Relaxed structures: Hf6O

One point defect at a time was put into Hf6O: O vacancy; H interstitial; N interstitial. The perfect cell has 28 atoms. Its lattice was held, and the atoms relaxed.

Hf6O (P-31m), relaxed in r2SCAN:
{"group": "P-31m", "cell": {"a": 5.553, "c": 5.099}, "sites": [["Hf", "6k", 0, 0.3324, 0.2569], ["O", "1a", 0, 0, 0]]}

Hf6O (P-31m), relaxed in r2SCAN+D3(BJ)-ATM:
{"group": "P-31m", "cell": {"a": 5.539, "c": 5.084}, "sites": [["Hf", "6k", 0, 0.3327, 0.2569], ["O", "1a", 0, 0, 0]]}

A neutral O vacancy in Hf6O (P-31m), 28-atom cell, relaxed in r2SCAN:
{"group": "C2/m", "cell": {"a": 11.612, "b": 9.618, "c": 11.106, "beta": 118.57}, "sites": [["Hf", "4i", 0.1274, 0.5, 0.9795], ["Hf", "4i", 0.1279, 0, 0.7311], ["Hf", "4i", 0.1283, 0, 0.2309], ["Hf", "4i", 0.1284, 0.5, 0.4802], ["Hf", "8j", 0.1275, 0.3339, 0.7306], ["Hf", "8j", 0.1283, 0.1661, 0.4818], ["Hf", "8j", 0.1285, 0.1664, 0.9811], ["Hf", "8j", 0.1285, 0.3337, 0.2305], ["O", "2c", 0, 0, 0.5], ["O", "4i", 0.0012, 0.5, 0.2507]]}

A neutral O vacancy in Hf6O (P-31m), 28-atom cell, relaxed in PBEsol:
{"group": "C2/m", "cell": {"a": 11.525, "b": 9.521, "c": 10.994, "beta": 118.48}, "sites": [["Hf", "4i", 0.1271, 0.5, 0.9798], ["Hf", "4i", 0.128, 0, 0.7317], ["Hf", "4i", 0.1281, 0, 0.2304], ["Hf", "4i", 0.1285, 0.5, 0.4808], ["Hf", "8j", 0.1271, 0.3335, 0.7302], ["Hf", "8j", 0.1279, 0.1667, 0.4811], ["Hf", "8j", 0.1284, 0.1663, 0.981], ["Hf", "8j", 0.1284, 0.333, 0.2301], ["O", "2c", 0, 0, 0.5], ["O", "4i", 0.0013, 0.5, 0.2507]]}

A neutral O vacancy in Hf6O (P-31m), 28-atom cell, relaxed in r2SCAN+D3(BJ)-ATM:
{"group": "C2/m", "cell": {"a": 11.579, "b": 9.593, "c": 11.077, "beta": 118.58}, "sites": [["Hf", "4i", 0.1275, 0.5, 0.9797], ["Hf", "4i", 0.1279, 0, 0.7313], ["Hf", "4i", 0.1283, 0, 0.2309], ["Hf", "4i", 0.1284, 0.5, 0.4804], ["Hf", "8j", 0.1276, 0.3338, 0.7306], ["Hf", "8j", 0.1284, 0.1662, 0.4817], ["Hf", "8j", 0.1285, 0.1663, 0.9811], ["Hf", "8j", 0.1286, 0.3336, 0.2304], ["O", "2c", 0, 0, 0.5], ["O", "4i", 0.0012, 0.5, 0.2506]]}

A neutral H interstitial in Hf6O (P-31m), 28-atom cell, relaxed in r2SCAN:
{"group": "C2", "cell": {"a": 11.612, "b": 9.618, "c": 11.106, "beta": 118.57}, "sites": [["H", "2a", 0, 0.6668, 0], ["Hf", "4c", 0.1276, 0.8356, 0.9791], ["Hf", "4c", 0.1277, 0.6667, 0.233], ["Hf", "4c", 0.1278, 0.4976, 0.9796], ["Hf", "4c", 0.1282, 0.1663, 0.4811], ["Hf", "4c", 0.1283, 0.8335, 0.4806], ["Hf", "4c", 0.1283, 0.0009, 0.2309], ["Hf", "4c", 0.1285, 0.3332, 0.2317], ["Hf", "4c", 0.1285, 0.6663, 0.7302], ["Hf", "4c", 0.1288, 0.4996, 0.4804], ["Hf", "4c", 0.1291, 0.0002, 0.7304], ["Hf", "4c", 0.1294, 0.166, 0.9818], ["Hf", "4c", 0.1295, 0.334, 0.732], ["O", "2a", 0, 0.0009, 0], ["O", "2b", 0, 0, 0.5], ["O", "4c", 0.0004, 0.4996, 0.7497]]}

A neutral H interstitial in Hf6O (P-31m), 28-atom cell, relaxed in PBEsol:
{"group": "C2", "cell": {"a": 11.525, "b": 9.521, "c": 10.994, "beta": 118.48}, "sites": [["H", "2a", 0, 0.6667, 0], ["Hf", "4c", 0.1275, 0.835, 0.9789], ["Hf", "4c", 0.1276, 0.4978, 0.98], ["Hf", "4c", 0.1276, 0.6672, 0.2328], ["Hf", "4c", 0.1279, 0.1666, 0.4806], ["Hf", "4c", 0.1281, 0.8331, 0.4803], ["Hf", "4c", 0.1282, 0.0008, 0.2313], ["Hf", "4c", 0.1283, 0.3327, 0.2313], ["Hf", "4c", 0.1283, 0.6668, 0.7298], ["Hf", "4c", 0.1286, 0.4995, 0.4808], ["Hf", "4c", 0.1289, 0.0003, 0.7307], ["Hf", "4c", 0.1292, 0.1665, 0.9815], ["Hf", "4c", 0.1292, 0.3336, 0.7316], ["O", "2a", 0, 0.0007, 0], ["O", "2b", 0, 0.9999, 0.5], ["O", "4c", 0.0004, 0.4997, 0.7498]]}

A neutral H interstitial in Hf6O (P-31m), 28-atom cell, relaxed in r2SCAN+D3(BJ)-ATM:
{"group": "C2", "cell": {"a": 11.579, "b": 9.593, "c": 11.077, "beta": 118.58}, "sites": [["H", "2a", 0, 0.6668, 0], ["Hf", "4c", 0.1277, 0.8355, 0.9791], ["Hf", "4c", 0.1278, 0.4977, 0.9798], ["Hf", "4c", 0.1278, 0.6668, 0.2329], ["Hf", "4c", 0.1282, 0.1664, 0.4811], ["Hf", "4c", 0.1283, 0.8334, 0.4806], ["Hf", "4c", 0.1283, 0.0009, 0.2311], ["Hf", "4c", 0.1285, 0.3331, 0.2316], ["Hf", "4c", 0.1285, 0.6664, 0.7301], ["Hf", "4c", 0.1288, 0.4996, 0.4805], ["Hf", "4c", 0.1291, 0.0003, 0.7305], ["Hf", "4c", 0.1295, 0.1661, 0.9818], ["Hf", "4c", 0.1295, 0.3339, 0.732], ["O", "2a", 0, 0.0009, 0], ["O", "2b", 0, 0, 0.5], ["O", "4c", 0.0004, 0.4996, 0.7497]]}

A neutral N interstitial in Hf6O (P-31m), 28-atom cell, relaxed in r2SCAN:
{"group": "C2", "cell": {"a": 11.612, "b": 9.618, "c": 11.106, "beta": 118.57}, "sites": [["Hf", "4c", 0.1273, 0.6651, 0.2281], ["Hf", "4c", 0.1277, 0.5024, 0.9808], ["Hf", "4c", 0.1279, 0.8317, 0.9831], ["Hf", "4c", 0.1285, 0.1668, 0.4816], ["Hf", "4c", 0.1286, 0.8342, 0.48], ["Hf", "4c", 0.1287, 0.5013, 0.4798], ["Hf", "4c", 0.1292, 0.3329, 0.2324], ["Hf", "4c", 0.1292, 0.0002, 0.2319], ["Hf", "4c", 0.1294, 0.9997, 0.7302], ["Hf", "4c", 0.1295, 0.1653, 0.9819], ["Hf", "4c", 0.1297, 0.3344, 0.7318], ["Hf", "4c", 0.1298, 0.666, 0.7308], ["N", "2a", 0, 0.6666, 0], ["O", "2a", 0, 0.9992, 0], ["O", "2b", 0, 0.9998, 0.5], ["O", "4c", 0.0004, 0.5004, 0.7508]]}

A neutral N interstitial in Hf6O (P-31m), 28-atom cell, relaxed in PBEsol:
{"group": "C2", "cell": {"a": 11.525, "b": 9.521, "c": 10.994, "beta": 118.48}, "sites": [["Hf", "4c", 0.1268, 0.6653, 0.2284], ["Hf", "4c", 0.1272, 0.5019, 0.9804], ["Hf", "4c", 0.1272, 0.8321, 0.9824], ["Hf", "4c", 0.1281, 0.1672, 0.4811], ["Hf", "4c", 0.1284, 0.8338, 0.4797], ["Hf", "4c", 0.1286, 0.501, 0.4805], ["Hf", "4c", 0.1288, 0.3322, 0.232], ["Hf", "4c", 0.1289, 0.0006, 0.2322], ["Hf", "4c", 0.1293, 0.9998, 0.7305], ["Hf", "4c", 0.1294, 0.166, 0.9815], ["Hf", "4c", 0.1295, 0.6665, 0.7302], ["Hf", "4c", 0.1296, 0.3338, 0.7314], ["N", "2a", 0, 0.6665, 0], ["O", "2a", 0, 0.0001, 0], ["O", "2b", 0, 0.9997, 0.5], ["O", "4c", 0.0005, 0.5, 0.7503]]}

A neutral N interstitial in Hf6O (P-31m), 28-atom cell, relaxed in r2SCAN+D3(BJ)-ATM:
{"group": "C2", "cell": {"a": 11.579, "b": 9.593, "c": 11.077, "beta": 118.58}, "sites": [["Hf", "4c", 0.1274, 0.6652, 0.2283], ["Hf", "4c", 0.1279, 0.5022, 0.9809], ["Hf", "4c", 0.128, 0.8317, 0.983], ["Hf", "4c", 0.1285, 0.167, 0.4816], ["Hf", "4c", 0.1286, 0.8341, 0.4799], ["Hf", "4c", 0.1287, 0.5014, 0.48], ["Hf", "4c", 0.1292, 0.3328, 0.2324], ["Hf", "4c", 0.1293, 0.0002, 0.232], ["Hf", "4c", 0.1294, 0.9998, 0.7303], ["Hf", "4c", 0.1294, 0.1655, 0.9818], ["Hf", "4c", 0.1297, 0.3343, 0.7317], ["Hf", "4c", 0.1299, 0.6661, 0.7309], ["N", "2a", 0, 0.6666, 0], ["O", "2a", 0, 0.9992, 0], ["O", "2b", 0, 0.9998, 0.5], ["O", "4c", 0.0004, 0.5004, 0.7508]]}
